Relaxed structures from a DFT study of these cases:
- the reaction BuSH → SBu* + H* (by S-H scission; BuSH = butanethiol) on wurtzite CoO(0001) with 5.7 bridging OH per nm² (a model of cobalt's native oxide)
- the reaction OH* + BuSH → SBu* + H2O (BuSH = butanethiol) on wurtzite CoO(0001) with 5.7 bridging OH per nm² (a model of cobalt's native oxide)
- butanethiol adsorbed on wurtzite CoO(0001) with 5.7 bridging OH per nm² (a model of cobalt's native oxide)

They can include metastable forms and reference structures, such as a clean host or a free molecule. Learned potentials proposed many of the starting structures, and made any amorphous part.

A slab (C4Co48H24O55S), relaxed in r2SCAN+rVV10 with the first 40 atoms held:
132
Lattice="12.7368 0 0 -6.3684 11.0304 0 0 0 30" pbc="T T F"
H 1.754 0.906 6.001
H 8.122 0.905 6.001
H 0.161 3.662 6
H 6.529 3.664 6.001
H -1.429 6.42 6.001
H 4.937 6.42 6.001
H -3.023 9.176 6.001
H 3.343 9.178 6.001
O 1.616 0.842 6.953
O 7.983 0.842 6.953
O 4.662 0.851 7.036
O 11.029 0.853 7.035
O 0.023 3.598 6.952
O 3.07 3.609 7.035
O 6.391 3.6 6.953
O 9.437 3.61 7.036
O -1.568 6.356 6.953
O 1.477 6.366 7.036
O 4.799 6.357 6.953
O 7.845 6.368 7.035
O -3.161 9.113 6.953
O -0.115 9.124 7.035
O 3.206 9.114 6.953
O 6.253 9.126 7.036
Co -0.131 1.685 7.573
Co 6.238 1.686 7.574
Co -1.722 4.443 7.574
Co 4.645 4.444 7.574
Co -3.314 7.199 7.574
Co 3.053 7.201 7.574
Co -4.906 9.958 7.574
Co 1.46 9.959 7.574
Co 3.228 1.888 7.74
Co 9.595 1.89 7.74
Co 1.635 4.645 7.739
Co 8.002 4.647 7.74
Co 0.044 7.403 7.741
Co 6.411 7.405 7.74
Co -1.55 10.16 7.74
Co 4.818 10.162 7.739
O 6.352 1.784 9.51
O -0.073 1.881 9.523
O 4.773 4.545 9.509
O -1.653 4.635 9.516
O 3.165 7.295 9.515
O -3.264 7.398 9.505
O 1.556 10.051 9.516
O -4.858 10.163 9.517
O 3.244 1.797 9.701
O 9.553 1.921 9.703
O 1.647 4.564 9.705
O 7.968 4.671 9.703
O 0.067 7.336 9.706
O 6.357 7.435 9.702
O -1.539 10.08 9.696
O 4.756 10.188 9.703
Co 7.956 0.87 10.122
Co 1.532 0.976 10.145
Co 6.373 3.627 10.13
Co -0.06 3.728 10.148
Co 4.768 6.389 10.139
Co -1.651 6.495 10.104
Co 3.16 9.143 10.133
Co -3.244 9.247 10.126
Co 4.834 0.877 10.403
Co 11.126 1 10.4
Co 3.247 3.641 10.363
Co 9.549 3.764 10.405
Co 1.643 6.404 10.398
Co 7.944 6.52 10.385
Co 0.03 9.174 10.426
Co 6.343 9.281 10.391
O 8.066 0.675 12.021
O 6.469 3.435 12.033
O 4.842 6.18 12.043
O -1.736 6.554 12.012
O 3.226 8.941 12.037
O -3.336 9.286 12.027
O 1.482 1.07 12.074
O -0.098 3.782 12.083
O 4.918 0.817 12.374
O 11.086 1.056 12.406
O 3.306 3.571 12.352
O 9.527 3.833 12.408
O 1.69 6.33 12.4
O 7.881 6.572 12.378
O 0.035 9.128 12.418
O 6.28 9.345 12.395
Co 6.584 1.678 12.83
Co 4.99 4.435 12.849
Co -1.574 4.818 12.845
Co -0.042 7.232 12.849
Co -3.215 7.527 12.825
Co 1.742 9.955 12.84
Co -4.801 10.291 12.762
Co 3.215 1.702 12.913
Co 9.378 1.911 12.875
Co -0.012 2.006 12.854
Co 1.6 4.428 12.868
Co 7.798 4.665 12.874
Co 3.371 7.199 12.855
Co 6.175 7.422 12.865
Co 4.554 10.171 12.877
Co -1.726 9.974 13.106
O 2.974 0.007 14.027
O -0.618 5.93 14.234
O 7.95 1.963 14.254
O 6.367 4.733 14.26
O 4.753 7.509 14.256
O -2.212 8.407 14.26
O 3.121 10.245 14.26
S 1.251 2.868 14.666
H 7.809 2.72 14.834
H 0.051 5.513 14.786
H 6.227 5.486 14.845
H -1.62 7.827 14.755
H 4.613 8.27 14.831
H 2.97 11.015 14.82
H 2.872 0.075 14.98
H -1.559 3.703 15.033
H 11.22 2.127 15.81
C -1.257 3.183 15.953
H 8.912 4.269 16.001
C 0.243 3.319 16.144
H 0.508 4.34 16.429
H 8.853 2.685 16.791
H 0.586 2.667 16.949
C 9.193 3.717 16.905
C -2.039 3.778 17.12
H -1.73 4.821 17.25
H 8.649 4.158 17.741
H -1.771 3.256 18.045

A slab (C4Co48H24O55S), relaxed in r2SCAN+rVV10 with the first 40 atoms held:
132
Lattice="12.7368 0 0 -6.3684 11.0304 0 0 0 30" pbc="T T F"
H 1.754 0.906 6.001
H 8.122 0.905 6.001
H 0.161 3.662 6
H 6.529 3.664 6.001
H -1.429 6.42 6.001
H 4.937 6.42 6.001
H -3.023 9.176 6.001
H 3.343 9.178 6.001
O 1.616 0.842 6.953
O 7.983 0.842 6.953
O 4.662 0.851 7.036
O 11.029 0.853 7.035
O 0.023 3.598 6.952
O 3.07 3.609 7.035
O 6.391 3.6 6.953
O 9.437 3.61 7.036
O -1.568 6.356 6.953
O 1.477 6.366 7.036
O 4.799 6.357 6.953
O 7.845 6.368 7.035
O -3.161 9.113 6.953
O -0.115 9.124 7.035
O 3.206 9.114 6.953
O 6.253 9.126 7.036
Co -0.131 1.685 7.573
Co 6.238 1.686 7.574
Co -1.722 4.443 7.574
Co 4.645 4.444 7.574
Co -3.314 7.199 7.574
Co 3.053 7.201 7.574
Co -4.906 9.958 7.574
Co 1.46 9.959 7.574
Co 3.228 1.888 7.74
Co 9.595 1.89 7.74
Co 1.635 4.645 7.739
Co 8.002 4.647 7.74
Co 0.044 7.403 7.741
Co 6.411 7.405 7.74
Co -1.55 10.16 7.74
Co 4.818 10.162 7.739
O 6.37 1.786 9.507
O -0.069 1.883 9.519
O 4.757 4.536 9.515
O -1.656 4.638 9.514
O 3.162 7.295 9.515
O -3.267 7.395 9.506
O 1.558 10.048 9.518
O -4.854 10.147 9.514
O 3.259 1.808 9.702
O 9.558 1.92 9.703
O 1.648 4.561 9.709
O 7.963 4.671 9.703
O 0.068 7.334 9.707
O 6.351 7.431 9.703
O -1.536 10.074 9.695
O 4.761 10.187 9.705
Co 7.966 0.865 10.127
Co 1.544 0.969 10.098
Co 6.365 3.628 10.129
Co -0.062 3.73 10.147
Co 4.761 6.382 10.138
Co -1.651 6.498 10.104
Co 3.164 9.142 10.136
Co -3.238 9.24 10.131
Co 4.851 0.876 10.386
Co 11.131 1.001 10.4
Co 3.237 3.644 10.399
Co 9.547 3.764 10.4
Co 1.643 6.399 10.406
Co 7.939 6.518 10.387
Co 0.033 9.169 10.431
Co 6.344 9.275 10.396
O 8.082 0.684 12.029
O 1.512 1.034 12.023
O 6.446 3.439 12.033
O 4.833 6.181 12.043
O -1.738 6.56 12.012
O 3.232 8.948 12.042
O -3.327 9.29 12.033
O -0.122 3.784 12.079
O 4.947 0.81 12.355
O 11.109 1.064 12.403
O 3.265 3.571 12.402
O 9.513 3.837 12.401
O 1.686 6.328 12.406
O 7.881 6.574 12.379
O 0.044 9.126 12.424
O 6.285 9.341 12.4
Co 3.226 1.667 12.829
Co 6.601 1.687 12.834
Co 0.045 1.99 12.798
Co -1.594 4.82 12.841
Co -3.216 7.53 12.83
Co 1.748 9.96 12.844
Co -4.794 10.277 12.777
Co 9.4 1.918 12.874
Co 1.541 4.436 12.934
Co 4.964 4.434 12.853
Co 7.78 4.665 12.869
Co -0.044 7.226 12.855
Co 3.366 7.202 12.857
Co 6.171 7.415 12.868
Co 4.564 10.177 12.878
Co -1.717 9.981 13.104
O 2.97 0.049 14.03
O -0.637 5.916 14.229
O 7.967 2.002 14.256
O 6.35 4.734 14.255
O 4.749 7.507 14.258
O -2.213 8.422 14.258
O 3.131 10.276 14.257
S 1.125 2.906 14.729
H 9.348 0.019 14.813
H 7.809 2.764 14.825
H -0.005 5.508 14.831
H 6.212 5.481 14.849
H -1.63 7.85 14.771
H 4.618 8.26 14.846
H 2.879 0.115 14.984
H -1.194 3.545 15.146
H 11.778 1.03 15.413
C -0.405 3.077 15.745
C -0.863 1.723 16.26
H 9.764 2.124 16.302
H -0.181 3.75 16.578
H -0.089 1.304 16.913
H 3.744 10.703 16.873
C 10.543 1.799 17.002
C 10.153 0.464 17.625
H 10.6 2.568 17.78
H 9.174 0.518 18.104
H 10.88 0.161 18.381

A slab (C4Co48H26O56S), relaxed in r2SCAN+rVV10 with the first 40 atoms held:
135
Lattice="12.7368 0 0 -6.3684 11.0304 0 0 0 30" pbc="T T F"
H 1.754 0.906 6.001
H 8.122 0.905 6.001
H 0.161 3.662 6
H 6.529 3.664 6.001
H -1.429 6.42 6.001
H 4.937 6.42 6.001
H -3.023 9.176 6.001
H 3.343 9.178 6.001
O 1.616 0.842 6.953
O 7.983 0.842 6.953
O 4.662 0.851 7.036
O 11.029 0.853 7.035
O 0.023 3.598 6.952
O 3.07 3.609 7.035
O 6.391 3.6 6.953
O 9.437 3.61 7.036
O -1.568 6.356 6.953
O 1.477 6.366 7.036
O 4.799 6.357 6.953
O 7.845 6.368 7.035
O -3.161 9.113 6.953
O -0.115 9.124 7.035
O 3.206 9.114 6.953
O 6.253 9.126 7.036
Co -0.131 1.685 7.573
Co 6.238 1.686 7.574
Co -1.722 4.443 7.574
Co 4.645 4.444 7.574
Co -3.314 7.199 7.574
Co 3.053 7.201 7.574
Co -4.906 9.958 7.574
Co 1.46 9.959 7.574
Co 3.228 1.888 7.74
Co 9.595 1.89 7.74
Co 1.635 4.645 7.739
Co 8.002 4.647 7.74
Co 0.044 7.403 7.741
Co 6.411 7.405 7.74
Co -1.55 10.16 7.74
Co 4.818 10.162 7.739
O 6.348 1.781 9.511
O -0.088 1.904 9.519
O 4.736 4.54 9.513
O -1.68 4.659 9.527
O 3.165 7.285 9.514
O -3.205 7.365 9.541
O 1.595 10.051 9.501
O -4.851 10.159 9.512
O 3.234 1.797 9.7
O 9.544 1.895 9.689
O 1.632 4.539 9.702
O 7.903 4.69 9.686
O 0.04 7.293 9.715
O 6.38 7.433 9.703
O -1.553 10.073 9.688
O 4.773 10.184 9.702
Co 7.947 0.863 10.124
Co 1.514 0.979 10.124
Co 6.333 3.624 10.14
Co 4.781 6.388 10.122
Co 3.186 9.131 10.137
Co -3.254 9.229 10.129
Co -0.089 3.744 10.164
Co 9.492 3.755 10.311
Co -1.636 6.466 10.286
Co 0.052 9.156 10.338
Co 4.825 0.877 10.379
Co 11.127 0.998 10.394
Co 3.223 3.631 10.393
Co 1.64 6.379 10.387
Co 7.966 6.526 10.407
Co 6.358 9.277 10.398
O 8.033 0.672 12.022
O 1.426 1.072 12.04
O 6.406 3.416 12.04
O 4.902 6.185 12.022
O 3.265 8.926 12.039
O -3.358 9.312 12.042
O -0.164 3.87 12.096
O 9.377 3.788 12.277
O -1.604 6.49 12.254
O 0.113 9.135 12.298
O 4.89 0.794 12.369
O 11.08 1.07 12.393
O 3.295 3.533 12.391
O 1.759 6.26 12.374
O 7.959 6.591 12.406
O 6.305 9.341 12.396
Co 6.559 1.673 12.848
Co -0.039 2.059 12.824
Co 3.42 7.176 12.838
Co -1.614 9.929 12.845
Co 1.786 9.958 12.83
Co -4.808 10.324 12.838
Co 3.167 1.63 12.856
Co 9.35 1.897 12.865
Co 1.582 4.396 12.906
Co 4.95 4.441 12.853
Co -1.737 4.687 12.853
Co 7.73 4.668 12.855
Co 0.141 7.26 12.933
Co 6.227 7.42 12.869
Co -3.129 7.571 12.886
Co 4.586 10.176 12.871
O 2.544 0.329 14.228
O 0.995 3.029 14.242
O -2.174 8.668 14.238
O 3.155 10.253 14.249
O 7.932 1.958 14.258
O 6.324 4.761 14.258
O 4.788 7.48 14.254
H -1.425 8.222 14.694
H 1.597 2.494 14.773
H 6.18 5.541 14.808
O 0.02 7.179 14.824
H 4.655 8.237 14.836
H -3.23 10.859 14.799
H 3.013 11.015 14.823
H 7.815 2.707 14.853
H -3.611 6.292 14.878
S -1.836 4.042 15.099
H -0.501 3.892 15.29
H 0.795 7.506 15.292
H 7.709 8.282 15.281
C 9.183 6.014 15.943
H -1.393 6.185 16.033
H 8.407 5.256 16.101
C -2.176 5.449 16.225
C 7.612 7.953 16.322
H 6.746 7.289 16.383
H -3.008 7.951 16.677
C -3.848 7.258 16.774
H 7.399 8.837 16.925
H -2.103 5.064 17.244
H -3.921 6.984 17.832

A slab (Co48H16O56), relaxed in r2SCAN+rVV10 with the first 40 atoms held:
120
Lattice="12.7368 0 0 -6.3684 11.0304 0 0 0 30" pbc="T T F"
H 1.754 0.906 6.001
H 8.122 0.905 6.001
H 0.161 3.662 6
H 6.529 3.664 6.001
H -1.429 6.42 6.001
H 4.937 6.42 6.001
H -3.023 9.176 6.001
H 3.343 9.178 6.001
O 1.616 0.842 6.953
O 7.983 0.842 6.953
O 4.662 0.851 7.036
O 11.029 0.853 7.035
O 0.023 3.598 6.952
O 3.07 3.609 7.035
O 6.391 3.6 6.953
O 9.437 3.61 7.036
O -1.568 6.356 6.953
O 1.477 6.366 7.036
O 4.799 6.357 6.953
O 7.845 6.368 7.035
O -3.161 9.113 6.953
O -0.115 9.124 7.035
O 3.206 9.114 6.953
O 6.253 9.126 7.036
Co -0.131 1.685 7.573
Co 6.238 1.686 7.574
Co -1.722 4.443 7.574
Co 4.645 4.444 7.574
Co -3.314 7.199 7.574
Co 3.053 7.201 7.574
Co -4.906 9.958 7.574
Co 1.46 9.959 7.574
Co 3.228 1.888 7.74
Co 9.595 1.89 7.74
Co 1.635 4.645 7.739
Co 8.002 4.647 7.74
Co 0.044 7.403 7.741
Co 6.411 7.405 7.74
Co -1.55 10.16 7.74
Co 4.818 10.162 7.739
O 6.352 1.779 9.514
O -0.083 1.902 9.512
O 4.76 4.536 9.514
O -1.675 4.659 9.513
O 3.168 7.294 9.514
O -3.267 7.417 9.512
O 1.576 10.052 9.513
O -4.859 10.175 9.513
O 3.248 1.793 9.703
O 9.543 1.923 9.702
O 1.655 4.55 9.702
O 7.951 4.68 9.702
O 0.064 7.308 9.703
O 6.359 7.438 9.702
O -1.529 10.065 9.703
O 4.766 10.195 9.701
Co 7.955 0.868 10.133
Co 1.519 0.992 10.134
Co 6.363 3.626 10.133
Co -0.073 3.749 10.135
Co 4.772 6.383 10.133
Co -1.665 6.507 10.133
Co 3.179 9.141 10.133
Co -3.258 9.264 10.136
Co 4.834 0.872 10.393
Co 11.128 1.012 10.393
Co 3.242 3.631 10.392
Co 9.536 3.77 10.393
Co 1.651 6.387 10.392
Co 7.944 6.528 10.393
Co 0.058 9.146 10.392
Co 6.352 9.286 10.393
O 8.049 0.665 12.035
O 1.432 1.097 12.049
O 6.457 3.422 12.036
O 4.865 6.18 12.035
O -1.751 6.614 12.048
O 3.271 8.937 12.035
O -0.161 3.856 12.051
O -3.346 9.37 12.051
O 4.907 0.779 12.391
O 11.088 1.075 12.392
O 3.315 3.538 12.39
O 9.496 3.833 12.393
O 1.725 6.295 12.39
O 7.903 6.59 12.391
O 0.13 9.053 12.39
O 6.311 9.349 12.392
Co 6.576 1.676 12.849
Co -0.039 2.078 12.845
Co 4.984 4.434 12.849
Co -1.632 4.837 12.844
Co 3.394 7.192 12.849
Co -3.223 7.593 12.844
Co 1.799 9.95 12.849
Co -4.816 10.352 12.846
Co 3.178 1.639 12.869
Co 9.372 1.915 12.867
Co 1.586 4.396 12.87
Co 7.779 4.672 12.868
Co -0.004 7.153 12.871
Co 6.188 7.43 12.867
Co -1.599 9.91 12.872
Co 4.594 10.187 12.867
O 2.536 0.356 14.238
O 0.946 3.11 14.236
O -0.648 5.869 14.237
O -2.24 8.622 14.236
O 7.951 1.983 14.257
O 6.358 4.741 14.257
O 4.768 7.499 14.257
O 3.174 10.257 14.257
H 1.524 2.617 14.828
H 7.811 2.74 14.837
H -0.069 5.377 14.829
H 6.217 5.499 14.836
H -1.66 8.126 14.824
H 4.628 8.256 14.837
H -3.256 10.897 14.835
H 3.033 11.015 14.836
